Relaxed crystal structures

KScTe2 (R-3m), relaxed in PBE:
{"group": "R-3m", "cell": {"a": 4.313, "c": 24.588}, "sites": [["K", "3a", 0, 0, 0], ["Sc", "3b", 0, 0, 0.5], ["Te", "6c", 0, 0, 0.2325]]}

K2CaHfTe4 (P2/m), relaxed in PBE:
{"group": "P2/m", "cell": {"a": 7.78, "b": 4.389, "c": 8.554, "beta": 106.71}, "sites": [["Hf", "1a", 0, 0, 0], ["Ca", "1e", 0.5, 0.5, 0], ["K", "1f", 0, 0.5, 0.5], ["K", "1g", 0.5, 0, 0.5], ["Te", "2m", 0.7596, 0, 0.2049], ["Te", "2n", 0.2137, 0.5, 0.1993]]}
